Relaxed structures: Fe(110) on MgCO3(10−14) (calcite structure)

The metal film is strained to fit the substrate, and the learned potential PET-MAD placed it. DFT then relaxed the substrate's upper half and the film's two nearest planes, with the rest of the film rigid.

The interface (8 C, 24 Fe, 8 Mg and 24 O atoms), relaxed in r2SCAN+rVV10:
64
Lattice="-2.4803 3.9045 0 -6.1464 -3.9045 0 0 0 28.477" pbc="T T F"
O -5.081 0.361 5.5
O -1.242 1.107 5.5
O -3.32 -0.862 6.12
O -7.746 -0.684 6.12
C -7.056 -1.788 6.169
C -4.025 0.232 6.169
Mg -1.225 -0.736 6.333
Mg -6.741 1.158 6.333
O -6.007 -1.824 6.952
O -3.612 1.197 6.953
O -1.302 -0.053 8.246
O -6.155 0.797 8.247
Mg -6.103 -1.153 8.938
Mg -3.045 0.823 8.938
O -4.01 -1.031 8.958
C -0.252 -0.156 8.981
C -5.802 1.791 8.982
O -2.045 2.665 8.958
O -6.044 -3.079 9.723
O -4.763 1.694 9.723
O -6.186 -0.427 10.93
O -2.421 0.457 10.933
Mg -5.445 -3.452 11.698
O -4.468 -1.615 11.697
Mg -2.377 -1.502 11.671
C -5.155 -0.528 11.688
C -2.074 1.437 11.686
O -2.766 2.52 11.687
O -4.81 0.455 12.438
O -1.044 1.334 12.449
O -2.489 -0.813 13.623
O -7.33 0.1 13.706
C -4.474 -2.813 14.439
Mg -7.269 -1.848 14.427
C -1.441 -0.882 14.365
Mg -4.179 0.103 14.404
O -3.209 1.954 14.386
O -5.183 -1.742 14.487
O -1.132 0.121 15.098
O -5.874 0.995 15.125
Fe -5.388 1.667 17.143
Fe -1.326 -0.084 17.198
Fe -5.813 -2.041 17.469
Fe -7.113 -0.143 17.507
Fe -2.599 1.848 17.454
Fe -4.065 -0.222 17.589
Fe -7.279 -2.035 19.424
Fe -4.351 -2.047 19.417
Fe -8.543 -0.093 19.424
Fe -5.638 -0.113 19.441
Fe -4.036 1.846 19.397
Fe -2.705 -0.063 19.462
Fe -5.831 -2.012 21.456
Fe -7.071 -0.06 21.456
Fe -4.195 -0.06 21.456
Fe -1.32 -0.06 21.456
Fe -5.435 1.892 21.456
Fe -2.56 1.892 21.456
Fe -7.268 -2.012 23.475
Fe -4.393 -2.012 23.475
Fe -8.509 -0.06 23.475
Fe -5.633 -0.06 23.475
Fe -2.757 -0.06 23.475
Fe -3.998 1.892 23.475

The substrate's slab alone (8 C, 8 Mg and 24 O atoms), relaxed in r2SCAN+rVV10:
40
Lattice="-2.4803 3.9045 0 -6.1464 -3.9045 0 0 0 28.477" pbc="T T F"
O -5.081 0.361 5.5
O -1.242 1.107 5.5
O -3.32 -0.862 6.12
O -7.746 -0.684 6.12
C -7.056 -1.788 6.169
C -4.025 0.232 6.169
Mg -1.225 -0.736 6.333
Mg -6.741 1.158 6.333
O -6.007 -1.824 6.952
O -3.612 1.197 6.953
O -1.302 -0.053 8.246
O -6.155 0.797 8.247
Mg -6.103 -1.153 8.938
Mg -3.045 0.823 8.938
O -4.01 -1.031 8.958
C -0.252 -0.156 8.981
C -5.802 1.791 8.982
O -2.045 2.665 8.958
O -6.044 -3.079 9.723
O -4.763 1.694 9.723
O -6.184 -0.439 10.908
O -2.433 0.446 10.907
O -4.46 -1.613 11.691
Mg -2.369 -1.484 11.707
C -5.151 -0.531 11.659
Mg -7.904 0.439 11.707
C -2.077 1.42 11.659
O -2.763 2.505 11.691
O -4.805 0.464 12.395
O -1.029 1.31 12.394
O -2.469 -0.818 13.689
O -7.343 0.065 13.689
Mg -7.252 -1.909 14.307
Mg -4.218 0.104 14.307
O -5.158 -1.782 14.522
C -1.421 -0.855 14.473
C -6.932 1.029 14.473
O -3.212 1.946 14.522
O -1.089 0.154 15.144
O -5.877 0.901 15.144

The strained film alone (24 Fe atoms), relaxed in r2SCAN+rVV10:
24
Lattice="-2.4803 3.9045 0 -6.1464 -3.9045 0 0 0 28.477" pbc="T T F"
Fe -5.498 -2.692 17.302
Fe -6.738 -0.74 17.302
Fe -3.863 -0.74 17.302
Fe -5.103 1.212 17.302
Fe -2.227 1.212 17.302
Fe -3.468 3.164 17.302
Fe -5.305 -0.746 19.311
Fe -2.43 -0.746 19.311
Fe -6.545 1.206 19.311
Fe -3.67 1.206 19.311
Fe -0.794 1.206 19.311
Fe -2.034 3.158 19.311
Fe -5.509 -2.682 21.349
Fe -6.749 -0.73 21.349
Fe -3.873 -0.73 21.349
Fe -5.114 1.223 21.349
Fe -2.238 1.223 21.349
Fe -3.478 3.175 21.349
Fe -5.311 -0.73 23.368
Fe -2.436 -0.73 23.368
Fe -6.551 1.222 23.368
Fe -3.676 1.223 23.368
Fe -0.8 1.223 23.368
Fe -2.04 3.175 23.368
